Relaxed structures from a DFT study of interstitial Cr at the coherent twin boundary on (111) in Si (Fd-3m)

They can include metastable forms and reference structures, such as a clean host or a free molecule. Learned potentials proposed many of the starting structures, and made any amorphous part.

A guest at one site (CrSi288, charge +1, net moment 5 μB), relaxed in r2SCAN:
289
Lattice="11.5496 -6.6682 0 0 13.3363 0 0 0 37.7546" pbc="T T T"
Si 5.768 -3.33 2.324
Si 9.626 -3.332 2.33
Si 0.001 0 2.327
Si 3.853 -0.002 2.33
Si 7.701 0 2.331
Si 1.926 3.337 2.33
Si 5.783 3.338 2.324
Si 9.623 3.333 2.33
Si 0.001 6.659 2.324
Si 3.851 6.668 2.331
Si 7.698 6.666 2.33
Si 1.928 10.001 2.33
Si 7.695 -4.442 3.097
Si 1.923 -1.11 3.112
Si 5.777 -1.111 3.118
Si 9.625 -1.111 3.118
Si 0.001 2.219 3.112
Si 3.857 2.226 3.097
Si 7.701 2.221 3.118
Si 1.927 5.557 3.118
Si 5.775 5.557 3.118
Si 9.628 5.558 3.112
Si 0.001 8.884 3.097
Si 3.851 8.89 3.118
Si 7.63 -4.405 5.449
Si 3.92 2.263 5.449
Si 0 8.81 5.449
Si 1.939 -1.12 5.468
Si 5.769 -1.105 5.474
Si 9.622 -1.12 5.474
Si 0 2.239 5.468
Si 7.709 2.224 5.474
Si 1.928 5.548 5.474
Si 9.611 5.548 5.468
Si 5.781 5.563 5.474
Si 3.842 8.893 5.474
Si 9.532 -5.503 6.233
Si 2.019 1.165 6.233
Si 0 11.006 6.233
Si 3.855 -2.225 6.277
Si 7.692 -2.205 6.275
Si 5.795 1.109 6.275
Si 9.613 1.096 6.275
Si 7.696 4.443 6.277
Si 0 4.45 6.277
Si 3.858 4.463 6.275
Si 1.937 7.764 6.275
Si 5.756 7.777 6.275
Cr 0 0 7.05
Si 9.608 -5.548 8.638
Si 3.853 -2.225 8.629
Si 7.696 -2.222 8.629
Si 1.941 1.12 8.638
Si 5.777 1.113 8.629
Si 9.625 1.108 8.629
Si 0 4.449 8.629
Si 3.853 4.446 8.629
Si 7.696 4.443 8.629
Si 1.924 7.776 8.629
Si 5.772 7.781 8.629
Si 0 11.095 8.638
Si 5.776 -3.335 9.423
Si 9.627 -3.325 9.421
Si 3.857 -0.007 9.421
Si 7.7 0 9.422
Si 1.923 3.343 9.421
Si 5.773 3.333 9.423
Si 9.615 3.331 9.421
Si 0 6.669 9.423
Si 3.85 6.668 9.422
Si 7.693 6.661 9.421
Si 1.934 9.999 9.421
Si 0 0 9.529
Si 5.775 -3.335 11.798
Si 9.625 -3.33 11.798
Si 3.854 -0.003 11.798
Si 7.7 0 11.798
Si 1.925 3.338 11.798
Si 5.774 3.333 11.798
Si 9.621 3.332 11.798
Si 0 6.668 11.798
Si 3.85 6.668 11.798
Si 7.696 6.665 11.798
Si 1.929 10 11.798
Si 0 0 11.883
Si 9.607 -5.547 12.599
Si 3.851 -2.224 12.589
Si 7.698 -2.222 12.587
Si 1.942 1.121 12.599
Si 5.776 1.112 12.587
Si 9.624 1.109 12.587
Si 0 4.447 12.589
Si 3.851 4.446 12.587
Si 7.698 4.444 12.589
Si 1.925 7.777 12.587
Si 5.773 7.78 12.587
Si 0 11.093 12.599
Si 3.851 -2.224 14.944
Si 7.7 -2.223 14.943
Si 5.776 1.111 14.943
Si 9.625 1.111 14.943
Si 0 4.446 14.944
Si 3.85 4.446 14.943
Si 7.699 4.445 14.944
Si 1.926 7.779 14.943
Si 5.775 7.779 14.943
Si 9.622 -5.555 14.953
Si 1.929 1.113 14.954
Si 0 11.109 14.953
Si 7.696 -4.444 15.731
Si 1.927 -1.113 15.729
Si 5.775 -1.112 15.727
Si 9.625 -1.112 15.727
Si 0 2.224 15.729
Si 3.854 2.225 15.731
Si 7.7 2.222 15.727
Si 1.926 5.557 15.727
Si 5.775 5.557 15.727
Si 9.623 5.555 15.729
Si 0 8.886 15.731
Si 3.85 8.89 15.727
Si 7.7 -4.445 18.087
Si 1.926 -1.112 18.085
Si 5.776 -1.112 18.084
Si 9.626 -1.112 18.084
Si 0.001 2.223 18.085
Si 3.852 2.223 18.087
Si 7.701 2.222 18.084
Si 1.926 5.557 18.084
Si 5.776 5.556 18.084
Si 9.625 5.556 18.085
Si 0.001 8.889 18.087
Si 3.851 8.89 18.084
Si 5.775 -3.334 18.869
Si 9.625 -3.334 18.868
Si 0.001 0 18.868
Si 3.851 0 18.868
Si 7.701 0 18.867
Si 1.926 3.334 18.868
Si 5.777 3.334 18.869
Si 9.625 3.333 18.868
Si 0.001 6.666 18.869
Si 3.851 6.668 18.867
Si 7.7 6.668 18.868
Si 1.926 10.001 18.868
Si 5.776 -3.334 21.225
Si 9.626 -3.334 21.225
Si 0.002 0 21.224
Si 3.852 0 21.225
Si 7.702 0 21.224
Si 1.927 3.334 21.225
Si 5.777 3.334 21.225
Si 9.626 3.334 21.225
Si 0.002 6.667 21.225
Si 3.852 6.668 21.224
Si 7.701 6.668 21.225
Si 1.927 10.002 21.225
Si 9.626 -5.557 22.008
Si 3.851 -2.223 22.008
Si 7.701 -2.223 22.008
Si 1.927 1.111 22.008
Si 5.777 1.111 22.008
Si 9.626 1.111 22.008
Si 0.002 4.445 22.008
Si 3.852 4.445 22.008
Si 7.702 4.445 22.008
Si 1.927 7.779 22.008
Si 5.776 7.779 22.008
Si 0.002 11.113 22.008
Si 9.627 -5.557 24.364
Si 3.852 -2.223 24.365
Si 7.702 -2.223 24.364
Si 1.927 1.111 24.364
Si 5.777 1.111 24.364
Si 9.627 1.111 24.364
Si 0.002 4.445 24.365
Si 3.852 4.445 24.364
Si 7.702 4.445 24.365
Si 1.927 7.779 24.364
Si 5.777 7.779 24.364
Si 0.002 11.113 24.364
Si 7.702 -4.446 25.147
Si 1.927 -1.112 25.147
Si 5.777 -1.112 25.147
Si 9.627 -1.112 25.147
Si 0.002 2.222 25.147
Si 3.852 2.222 25.147
Si 7.702 2.222 25.147
Si 1.927 5.556 25.147
Si 5.777 5.556 25.147
Si 9.627 5.556 25.147
Si 0.002 8.89 25.147
Si 3.852 8.89 25.147
Si 7.703 -4.446 27.502
Si 1.928 -1.112 27.502
Si 5.778 -1.112 27.502
Si 9.628 -1.112 27.502
Si 0.003 2.222 27.502
Si 3.853 2.222 27.502
Si 7.703 2.222 27.502
Si 1.928 5.557 27.502
Si 5.778 5.556 27.502
Si 9.628 5.556 27.502
Si 0.003 8.891 27.502
Si 3.853 8.891 27.502
Si 5.778 -3.335 28.288
Si 9.627 -3.335 28.288
Si 0.003 0 28.287
Si 3.853 0 28.288
Si 7.703 0 28.288
Si 1.928 3.334 28.288
Si 5.778 3.334 28.288
Si 9.627 3.334 28.288
Si 0.003 6.668 28.288
Si 3.853 6.668 28.288
Si 7.702 6.668 28.288
Si 1.928 10.002 28.288
Si 5.778 -3.334 30.663
Si 9.627 -3.334 30.663
Si 0.003 0 30.662
Si 3.853 0 30.663
Si 7.702 0 30.663
Si 1.928 3.334 30.663
Si 5.777 3.334 30.663
Si 9.627 3.334 30.663
Si 0.003 6.668 30.663
Si 3.853 6.668 30.663
Si 7.702 6.668 30.663
Si 1.928 10.002 30.663
Si 7.703 -4.446 31.45
Si 1.928 -1.111 31.449
Si 5.778 -1.112 31.45
Si 9.628 -1.111 31.45
Si 0.003 2.222 31.449
Si 3.853 2.222 31.45
Si 7.703 2.222 31.45
Si 1.928 5.557 31.45
Si 5.778 5.557 31.45
Si 9.628 5.557 31.449
Si 0.003 8.891 31.45
Si 3.853 8.891 31.45
Si 7.702 -4.446 33.805
Si 1.927 -1.111 33.803
Si 5.777 -1.112 33.804
Si 9.627 -1.112 33.804
Si 0.002 2.222 33.803
Si 3.852 2.222 33.804
Si 7.702 2.222 33.804
Si 1.927 5.557 33.804
Si 5.777 5.556 33.804
Si 9.627 5.557 33.803
Si 0.002 8.89 33.805
Si 3.852 8.89 33.804
Si 9.627 -5.557 34.587
Si 3.852 -2.223 34.585
Si 7.702 -2.223 34.587
Si 1.927 1.111 34.587
Si 5.777 1.111 34.587
Si 9.627 1.111 34.587
Si 0.002 4.444 34.585
Si 3.852 4.445 34.587
Si 7.703 4.446 34.585
Si 1.927 7.779 34.587
Si 5.777 7.779 34.587
Si 0.002 11.113 34.587
Si 9.626 -5.557 36.944
Si 3.85 -2.222 36.941
Si 7.701 -2.223 36.944
Si 1.927 1.111 36.944
Si 5.777 1.111 36.944
Si 9.626 1.111 36.944
Si 0.002 4.443 36.941
Si 3.852 4.446 36.944
Si 7.703 4.446 36.941
Si 1.927 7.779 36.944
Si 5.776 7.779 36.944
Si 0.002 11.113 36.944
Si 5.774 -3.333 37.723
Si 9.627 -3.334 37.727
Si 0.002 0 37.725
Si 3.851 0 37.727
Si 7.701 0 37.729
Si 1.926 3.334 37.727
Si 5.779 3.335 37.723
Si 9.626 3.334 37.727
Si 0.002 6.665 37.723
Si 3.852 6.668 37.729
Si 7.702 6.668 37.727
Si 1.927 10.003 37.727

A guest at one site (CrSi288, charge +1, net moment 5 μB), relaxed in r2SCAN:
289
Lattice="11.5496 -6.6682 0 0 13.3363 0 0 0 37.7546" pbc="T T T"
Si 5.775 -3.334 2.348
Si 9.625 -3.335 2.35
Si 0 0 2.349
Si 3.85 0 2.349
Si 7.7 0 2.348
Si 1.925 3.334 2.349
Si 5.775 3.334 2.35
Si 9.625 3.334 2.348
Si 0 6.668 2.348
Si 3.85 6.668 2.348
Si 7.7 6.668 2.348
Si 1.925 10.003 2.35
Si 7.7 -4.445 3.132
Si 1.925 -1.111 3.133
Si 5.775 -1.111 3.133
Si 9.625 -1.111 3.132
Si 0.001 2.222 3.133
Si 3.85 2.222 3.133
Si 7.7 2.223 3.132
Si 1.925 5.557 3.133
Si 5.776 5.557 3.132
Si 9.625 5.557 3.133
Si 0.001 8.891 3.132
Si 3.85 8.891 3.132
Si 7.7 -4.446 5.489
Si 1.925 -1.112 5.49
Si 5.775 -1.112 5.489
Si 9.625 -1.112 5.489
Si 0 2.222 5.49
Si 3.85 2.222 5.49
Si 7.7 2.222 5.489
Si 1.925 5.556 5.489
Si 5.775 5.556 5.489
Si 9.625 5.556 5.489
Si 0 8.89 5.489
Si 3.85 8.89 5.489
Si 9.625 -5.557 6.272
Si 3.85 -2.223 6.272
Si 7.7 -2.223 6.272
Si 1.925 1.111 6.273
Si 5.775 1.111 6.272
Si 9.625 1.111 6.272
Si 0 4.445 6.272
Si 3.85 4.445 6.272
Si 7.7 4.445 6.272
Si 1.925 7.779 6.272
Si 5.775 7.779 6.272
Si 0 11.113 6.272
Si 9.624 -5.558 8.627
Si 3.85 -2.224 8.627
Si 7.7 -2.224 8.627
Si 1.925 1.11 8.628
Si 5.775 1.11 8.627
Si 9.624 1.11 8.627
Si 0 4.445 8.627
Si 3.85 4.445 8.627
Si 7.7 4.444 8.627
Si 1.925 7.779 8.627
Si 5.775 7.779 8.627
Si 0 11.113 8.627
Si 5.775 -3.335 9.414
Si 9.625 -3.335 9.414
Si 0 -0.001 9.414
Si 3.85 -0.001 9.414
Si 7.7 -0.001 9.414
Si 1.925 3.333 9.414
Si 5.775 3.333 9.414
Si 9.625 3.333 9.414
Si 0 6.667 9.414
Si 3.85 6.667 9.414
Si 7.7 6.667 9.414
Si 1.925 10.001 9.414
Si 5.775 -3.335 11.789
Si 9.625 -3.335 11.789
Si 0 -0.001 11.789
Si 3.85 -0.001 11.789
Si 7.7 -0.001 11.789
Si 1.925 3.333 11.789
Si 5.775 3.333 11.789
Si 9.625 3.333 11.789
Si 0 6.667 11.789
Si 3.85 6.667 11.789
Si 7.7 6.667 11.789
Si 1.925 10.001 11.789
Si 9.624 -5.558 12.576
Si 3.85 -2.224 12.576
Si 7.7 -2.224 12.576
Si 1.925 1.11 12.576
Si 5.775 1.11 12.576
Si 9.624 1.11 12.576
Si 0 4.444 12.576
Si 3.85 4.444 12.576
Si 7.699 4.444 12.576
Si 1.925 7.778 12.576
Si 5.775 7.778 12.576
Si 0 11.112 12.576
Si 9.625 -5.558 14.931
Si 3.85 -2.224 14.931
Si 7.7 -2.224 14.931
Si 1.925 1.11 14.93
Si 5.775 1.11 14.931
Si 9.625 1.11 14.931
Si 0 4.445 14.931
Si 3.85 4.445 14.931
Si 7.7 4.445 14.931
Si 1.925 7.779 14.931
Si 5.775 7.779 14.931
Si 0 11.113 14.931
Si 7.7 -4.446 15.714
Si 1.925 -1.112 15.713
Si 5.775 -1.112 15.714
Si 9.625 -1.112 15.714
Si 0 2.222 15.714
Si 3.85 2.222 15.714
Si 7.7 2.222 15.714
Si 1.925 5.556 15.714
Si 5.775 5.556 15.714
Si 9.625 5.556 15.714
Si 0 8.89 15.714
Si 3.85 8.89 15.714
Si 7.7 -4.446 18.071
Si 1.925 -1.112 18.07
Si 5.775 -1.112 18.071
Si 9.625 -1.112 18.071
Si 0.001 2.222 18.07
Si 3.85 2.222 18.07
Si 7.7 2.222 18.071
Si 1.925 5.556 18.071
Si 5.775 5.556 18.071
Si 9.625 5.556 18.071
Si 0 8.89 18.071
Si 3.85 8.89 18.071
Si 5.775 -3.335 18.855
Si 9.625 -3.335 18.854
Si 0 -0.001 18.854
Si 3.85 -0.001 18.854
Si 7.7 -0.001 18.855
Si 1.925 3.333 18.854
Si 5.775 3.333 18.854
Si 9.625 3.333 18.855
Si 0 6.667 18.855
Si 3.85 6.667 18.855
Si 7.7 6.668 18.855
Si 1.925 10.002 18.854
Si 5.775 -3.335 21.212
Si 9.626 -3.335 21.21
Si 0 -0.001 21.211
Si 3.851 -0.001 21.211
Si 7.7 0 21.212
Si 1.925 3.334 21.211
Si 5.774 3.333 21.21
Si 9.625 3.334 21.212
Si 0 6.668 21.212
Si 3.85 6.668 21.212
Si 7.7 6.668 21.212
Si 1.925 10.003 21.21
Si 9.626 -5.557 21.996
Si 3.849 -2.223 21.996
Si 7.701 -2.224 21.993
Si 1.925 1.111 21.993
Si 5.774 1.111 21.996
Si 9.625 1.111 21.996
Si 0 4.444 21.996
Si 3.85 4.444 21.996
Si 7.699 4.444 21.993
Si 1.925 7.78 21.993
Si 5.775 7.779 21.996
Si 0.001 11.114 21.996
Si 7.705 -2.225 24.349
Si 1.925 1.111 24.35
Si 7.695 4.443 24.349
Si 1.926 7.785 24.349
Si 9.624 -5.556 24.354
Si 3.85 -2.224 24.354
Si 5.777 1.112 24.354
Si 9.625 1.111 24.352
Si -0.001 4.446 24.354
Si 3.852 4.446 24.354
Si 5.775 7.78 24.352
Si 0.001 11.112 24.354
Si 7.699 -4.446 25.138
Si 1.925 -1.108 25.135
Si 5.779 -1.114 25.126
Si 9.625 -1.11 25.138
Si 0.003 2.221 25.135
Si 3.847 2.221 25.135
Si 7.701 2.222 25.138
Si 1.925 5.561 25.127
Si 5.775 5.558 25.138
Si 9.621 5.555 25.127
Si -0.001 8.891 25.138
Si 3.851 8.891 25.138
Si 7.704 -4.449 27.492
Si 11.542 -4.44 27.495
Si 5.822 -1.137 27.479
Si 9.631 -1.112 27.492
Si 3.859 2.228 27.495
Si 7.697 2.219 27.492
Si 9.58 5.531 27.479
Si 1.926 5.611 27.479
Si 5.77 5.556 27.492
Si -0.001 8.897 27.492
Si 3.852 8.897 27.492
Si 1.926 12.216 27.495
Si 9.621 -3.331 28.293
Si 3.904 -0.031 28.26
Si 7.714 0.002 28.292
Si 11.542 0.011 28.292
Si 5.779 3.337 28.293
Si 9.62 3.322 28.292
Si 1.925 3.397 28.26
Si 11.497 6.638 28.26
Si 3.859 6.679 28.292
Si 7.687 6.67 28.292
Si 1.925 9.998 28.293
Si 5.78 9.991 28.292
Cr 1.926 1.113 29.476
Si 9.621 -3.331 30.665
Si 3.904 -0.03 30.697
Si 7.713 0.002 30.666
Si 11.542 0.011 30.666
Si 5.779 3.337 30.665
Si 9.62 3.322 30.666
Si 1.925 3.397 30.697
Si 11.497 6.638 30.697
Si 3.859 6.68 30.666
Si 7.688 6.671 30.666
Si 1.926 9.998 30.665
Si 5.781 9.991 30.666
Si 7.705 -4.449 31.466
Si 11.542 -4.44 31.463
Si 5.821 -1.137 31.479
Si 9.631 -1.112 31.466
Si 3.859 2.228 31.463
Si 7.697 2.22 31.466
Si 9.581 5.531 31.479
Si 1.926 5.61 31.479
Si 5.771 5.556 31.466
Si -0.001 8.897 31.466
Si 3.852 8.897 31.466
Si 1.926 12.216 31.463
Si 7.7 -4.446 33.82
Si 1.926 -1.107 33.823
Si 5.779 -1.113 33.831
Si 9.625 -1.11 33.82
Si 0.004 2.221 33.823
Si 3.847 2.221 33.823
Si 7.701 2.223 33.82
Si 1.926 5.562 33.831
Si 5.775 5.558 33.82
Si 9.621 5.555 33.831
Si 0 8.891 33.82
Si 3.851 8.891 33.82
Si 9.624 -5.555 34.604
Si 3.851 -2.224 34.604
Si 7.705 -2.225 34.609
Si 1.926 1.112 34.608
Si 5.777 1.113 34.604
Si 9.625 1.112 34.606
Si -0.001 4.447 34.604
Si 3.852 4.447 34.604
Si 7.696 4.443 34.609
Si 1.926 7.786 34.609
Si 5.776 7.78 34.606
Si 0.001 11.113 34.604
Si 9.626 -5.556 36.962
Si 3.85 -2.222 36.962
Si 7.701 -2.223 36.965
Si 1.925 1.112 36.965
Si 5.774 1.112 36.962
Si 9.625 1.112 36.962
Si 0.001 4.445 36.962
Si 3.85 4.445 36.962
Si 7.699 4.445 36.965
Si 1.925 7.781 36.965
Si 5.775 7.78 36.962
Si 0.001 11.114 36.962
Si 5.775 -3.334 37.746
Si 9.626 -3.334 37.748
Si 0 0 37.747
Si 3.851 0 37.747
Si 7.7 0.001 37.746
Si 1.926 3.335 37.747
Si 5.775 3.334 37.748
Si 9.626 3.334 37.746
Si 0 6.668 37.746
Si 3.851 6.668 37.746
Si 7.7 6.669 37.746
Si 1.926 10.004 37.748

A guest at one site (CrSi288, charge +1, net moment 5 μB), relaxed in r2SCAN:
289
Lattice="11.5496 -6.6682 0 0 13.3363 0 0 0 37.7546" pbc="T T T"
Si 11.547 -6.666 2.348
Si 5.772 -3.332 2.349
Si 9.621 -3.332 2.348
Si 3.847 0.002 2.349
Si 7.697 0.002 2.349
Si 11.546 0.002 2.348
Si 1.922 3.336 2.349
Si 5.772 3.336 2.349
Si 9.621 3.336 2.349
Si 3.847 6.67 2.348
Si 7.697 6.67 2.348
Si 1.922 10.004 2.348
Si 7.697 -4.444 3.132
Si 11.547 -4.443 3.132
Si 1.922 -1.109 3.132
Si 5.772 -1.109 3.133
Si 9.622 -1.109 3.132
Si 3.847 2.225 3.133
Si 7.697 2.225 3.133
Si 11.547 2.225 3.132
Si 1.922 5.559 3.132
Si 5.772 5.559 3.132
Si 9.622 5.559 3.132
Si 3.847 8.893 3.132
Si 7.697 -4.444 5.489
Si 11.546 -4.443 5.489
Si 1.922 -1.109 5.489
Si 5.772 -1.109 5.489
Si 9.622 -1.109 5.489
Si 3.847 2.225 5.489
Si 7.697 2.225 5.489
Si 11.547 2.225 5.489
Si 1.922 5.559 5.489
Si 5.772 5.559 5.489
Si 9.622 5.559 5.489
Si 3.847 8.893 5.489
Si 9.622 -5.555 6.272
Si 3.847 -2.221 6.272
Si 7.697 -2.221 6.272
Si 11.547 -2.221 6.272
Si 1.922 1.113 6.272
Si 5.772 1.113 6.273
Si 9.622 1.113 6.272
Si 3.847 4.448 6.272
Si 7.697 4.448 6.272
Si 11.547 4.447 6.272
Si 1.922 7.782 6.272
Si 5.772 7.782 6.272
Si 9.621 -5.555 8.627
Si 3.847 -2.221 8.627
Si 7.697 -2.221 8.627
Si 11.546 -2.221 8.627
Si 1.922 1.113 8.627
Si 5.772 1.113 8.627
Si 9.622 1.113 8.627
Si 3.847 4.447 8.627
Si 7.697 4.447 8.627
Si 11.546 4.447 8.627
Si 1.922 7.781 8.627
Si 5.772 7.781 8.627
Si 11.547 -6.666 9.414
Si 5.772 -3.332 9.414
Si 9.622 -3.332 9.414
Si 3.847 0.002 9.414
Si 7.697 0.002 9.414
Si 11.547 0.002 9.414
Si 1.922 3.336 9.414
Si 5.772 3.336 9.414
Si 9.622 3.336 9.414
Si 3.847 6.67 9.414
Si 7.697 6.67 9.414
Si 1.922 10.004 9.414
Si 11.547 -6.666 11.789
Si 5.772 -3.332 11.789
Si 9.622 -3.332 11.789
Si 3.847 0.002 11.789
Si 7.697 0.002 11.789
Si 11.547 0.002 11.789
Si 1.922 3.336 11.789
Si 5.772 3.336 11.789
Si 9.622 3.336 11.789
Si 3.847 6.67 11.789
Si 7.697 6.67 11.789
Si 1.922 10.004 11.789
Si 9.621 -5.555 12.576
Si 3.847 -2.221 12.576
Si 7.697 -2.221 12.576
Si 11.546 -2.221 12.576
Si 1.922 1.113 12.576
Si 5.772 1.113 12.575
Si 9.621 1.113 12.576
Si 3.847 4.447 12.576
Si 7.697 4.447 12.576
Si 11.546 4.447 12.576
Si 1.922 7.781 12.576
Si 5.772 7.781 12.576
Si 9.622 -5.555 14.931
Si 3.847 -2.221 14.931
Si 7.697 -2.221 14.931
Si 11.547 -2.221 14.931
Si 1.922 1.113 14.931
Si 5.772 1.113 14.93
Si 9.622 1.113 14.931
Si 3.847 4.447 14.931
Si 7.697 4.447 14.931
Si 11.547 4.447 14.931
Si 1.922 7.781 14.931
Si 5.772 7.781 14.931
Si 7.697 -4.444 15.714
Si 11.546 -4.444 15.714
Si 1.922 -1.11 15.714
Si 5.772 -1.109 15.713
Si 9.622 -1.11 15.714
Si 3.847 2.224 15.713
Si 7.697 2.224 15.713
Si 11.547 2.225 15.714
Si 1.922 5.559 15.714
Si 5.772 5.559 15.714
Si 9.622 5.559 15.714
Si 3.847 8.893 15.714
Si 7.697 -4.444 18.071
Si 11.547 -4.443 18.071
Si 1.922 -1.109 18.071
Si 5.772 -1.109 18.07
Si 9.622 -1.109 18.071
Si 3.847 2.225 18.07
Si 7.697 2.225 18.07
Si 11.547 2.225 18.071
Si 1.922 5.559 18.071
Si 5.772 5.559 18.071
Si 9.622 5.559 18.071
Si 3.847 8.893 18.071
Si 11.547 -6.666 18.855
Si 5.772 -3.332 18.853
Si 9.621 -3.332 18.855
Si 3.847 0.002 18.854
Si 7.697 0.002 18.854
Si 11.546 0.002 18.855
Si 1.922 3.336 18.853
Si 5.772 3.336 18.854
Si 9.621 3.336 18.853
Si 3.847 6.67 18.855
Si 7.697 6.67 18.855
Si 1.922 10.004 18.855
Si 11.547 -6.666 21.212
Si 5.772 -3.331 21.21
Si 9.621 -3.332 21.212
Si 3.847 0.002 21.211
Si 7.697 0.002 21.211
Si 11.547 0.002 21.212
Si 1.923 3.336 21.21
Si 5.772 3.337 21.211
Si 9.621 3.336 21.21
Si 3.847 6.67 21.212
Si 7.697 6.67 21.212
Si 1.922 10.004 21.212
Si 9.622 -5.555 21.996
Si 3.848 -2.22 21.996
Si 7.696 -2.22 21.996
Si 11.548 -2.221 21.993
Si 1.923 1.114 21.996
Si 5.772 1.113 21.993
Si 9.621 1.114 21.996
Si 3.847 4.447 21.996
Si 7.697 4.447 21.996
Si 11.545 4.447 21.993
Si 1.922 7.781 21.996
Si 5.772 7.783 21.993
Si 5.772 1.114 24.35
Si 0.002 4.445 24.349
Si 11.542 4.445 24.349
Si 5.772 7.787 24.349
Si 9.622 -5.555 24.352
Si 3.847 -2.222 24.354
Si 7.697 -2.222 24.354
Si 1.921 1.114 24.354
Si 9.623 1.114 24.354
Si 3.846 4.448 24.354
Si 7.698 4.448 24.354
Si 1.922 7.782 24.352
Si 7.698 -4.444 25.138
Si 11.546 -4.444 25.138
Si 5.772 -1.106 25.135
Si 9.625 -1.111 25.126
Si 3.85 2.223 25.135
Si 7.694 2.223 25.135
Si 11.547 2.224 25.138
Si 1.922 5.56 25.138
Si 5.772 5.563 25.126
Si 9.621 5.56 25.138
Si 3.846 8.893 25.138
Si 1.918 12.225 25.126
Si 7.698 -4.438 27.492
Si 5.772 -1.119 27.495
Si 9.667 -1.135 27.479
Si 0.001 2.221 27.492
Si 3.838 2.23 27.495
Si 7.705 2.23 27.495
Si 11.543 2.221 27.492
Si 1.927 5.558 27.492
Si 5.772 5.612 27.479
Si 9.617 5.558 27.492
Si 3.846 8.898 27.492
Si 1.877 12.201 27.479
Si 9.627 -3.344 28.292
Si 3.793 -0.029 28.26
Si 7.75 -0.029 28.26
Si 1.918 3.339 28.293
Si 9.626 3.339 28.293
Si 5.772 3.398 28.26
Si 0.01 6.672 28.292
Si 3.839 6.681 28.292
Si 7.705 6.681 28.292
Si 11.534 6.672 28.292
Si 1.917 9.992 28.292
Si 5.772 10 28.293
Cr 5.772 1.114 29.479
Si 9.627 -3.344 30.666
Si 3.793 -0.029 30.697
Si 7.75 -0.029 30.697
Si 1.918 3.339 30.665
Si 9.626 3.339 30.665
Si 5.772 3.398 30.697
Si 0.01 6.672 30.666
Si 3.839 6.681 30.666
Si 7.705 6.681 30.666
Si 11.534 6.672 30.666
Si 1.917 9.992 30.666
Si 5.772 10 30.665
Si 7.698 -4.438 31.466
Si 5.772 -1.119 31.463
Si 9.667 -1.135 31.479
Si 0.001 2.221 31.466
Si 3.838 2.23 31.463
Si 7.705 2.23 31.463
Si 11.543 2.221 31.466
Si 1.927 5.558 31.466
Si 5.772 5.612 31.479
Si 9.617 5.558 31.466
Si 3.846 8.898 31.466
Si 1.877 12.201 31.479
Si 7.698 -4.444 33.82
Si 11.546 -4.444 33.82
Si 5.772 -1.106 33.822
Si 9.626 -1.112 33.831
Si 3.85 2.223 33.822
Si 7.694 2.223 33.822
Si 11.547 2.224 33.82
Si 1.922 5.56 33.82
Si 5.772 5.563 33.831
Si 9.621 5.56 33.82
Si 3.846 8.893 33.82
Si 1.918 12.225 33.831
Si 9.622 -5.555 34.605
Si 3.847 -2.222 34.604
Si 7.697 -2.222 34.604
Si 1.921 1.114 34.604
Si 5.772 1.113 34.608
Si 9.623 1.114 34.604
Si 0.002 4.445 34.609
Si 3.846 4.448 34.604
Si 7.698 4.448 34.604
Si 11.542 4.445 34.609
Si 1.922 7.782 34.605
Si 5.772 7.787 34.609
Si 9.622 -5.555 36.962
Si 3.848 -2.22 36.962
Si 7.696 -2.22 36.962
Si 11.548 -2.221 36.965
Si 1.923 1.114 36.962
Si 5.772 1.113 36.965
Si 9.621 1.114 36.962
Si 3.847 4.447 36.962
Si 7.697 4.446 36.962
Si 11.545 4.447 36.965
Si 1.922 7.781 36.962
Si 5.772 7.783 36.965
Si 11.547 -6.666 37.746
Si 5.772 -3.331 37.747
Si 9.621 -3.332 37.746
Si 3.847 0.002 37.746
Si 7.697 0.002 37.746
Si 11.547 0.002 37.746
Si 1.923 3.336 37.747
Si 5.772 3.337 37.746
Si 9.621 3.336 37.747
Si 3.847 6.67 37.746
Si 7.697 6.67 37.746
Si 1.922 10.004 37.746
